Relaxed structures: Cu9In4 with Bi on 8 of 16 In sites

The cell and atoms relaxed within their starting symmetry. The learned potential PET-MAD chose the sites of any additives.

The crystal (Bi8Cu36In8), relaxed in r2SCAN:
{"group": "Cm", "cell": {"a": 12.778, "b": 12.821, "c": 10.442, "beta": 98.59}, "sites": [["Bi", "2a", 0.1865, 0, 0.8373], ["Bi", "2a", 0.4072, 0.5, 0.848], ["Bi", "4b", 0.289, 0.1315, 0.1526], ["Bi", "4b", 0.4044, 0.1854, 0.8142], ["Bi", "4b", 0.4779, 0.347, 0.1624], ["Cu", "2a", 0.0347, 0.5, 0.7955], ["Cu", "2a", 0.0711, 0.5, 0.4221], ["Cu", "2a", 0.1371, 0, 0.2382], ["Cu", "2a", 0.1863, 0.5, 0.6508], ["Cu", "2a", 0.2226, 0.5, 0.9424], ["Cu", "2a", 0.306, 0.5, 0.1921], ["Cu", "2a", 0.3484, 0, 0.6628], ["Cu", "2a", 0.3712, 0, 0.4232], ["Cu", "2a", 0.3965, 0, 0.9575], ["Cu", "2a", 0.4708, 0, 0.1906], ["Cu", "2a", 0.476, 0.5, 0.3591], ["Cu", "2a", 0.4827, 0.5, 0.6081], ["Cu", "4b", 0.0063, 0.3983, 0.5939], ["Cu", "4b", 0.0376, 0.1534, 0.7654], ["Cu", "4b", 0.0681, 0.4039, 0.0048], ["Cu", "4b", 0.1114, 0.2137, 0.9854], ["Cu", "4b", 0.1717, 0.3268, 0.5079], ["Cu", "4b", 0.174, 0.1745, 0.3575], ["Cu", "4b", 0.2011, 0.1649, 0.6539], ["Cu", "4b", 0.2573, 0.3374, 0.0669], ["Cu", "4b", 0.3278, 0.3147, 0.3322], ["Cu", "4b", 0.3345, 0.184, 0.5161], ["Cu", "4b", 0.3415, 0.3578, 0.6489], ["Cu", "4b", 0.4577, 0.158, 0.3505], ["In", "2a", 0.175, 0, 0.4958], ["In", "2a", 0.2905, 0.5, 0.4501], ["In", "4b", 0.0074, 0.1887, 0.5104], ["In", "4b", 0.1306, 0.3634, 0.2443], ["In", "4b", 0.1703, 0.3293, 0.7957]]}
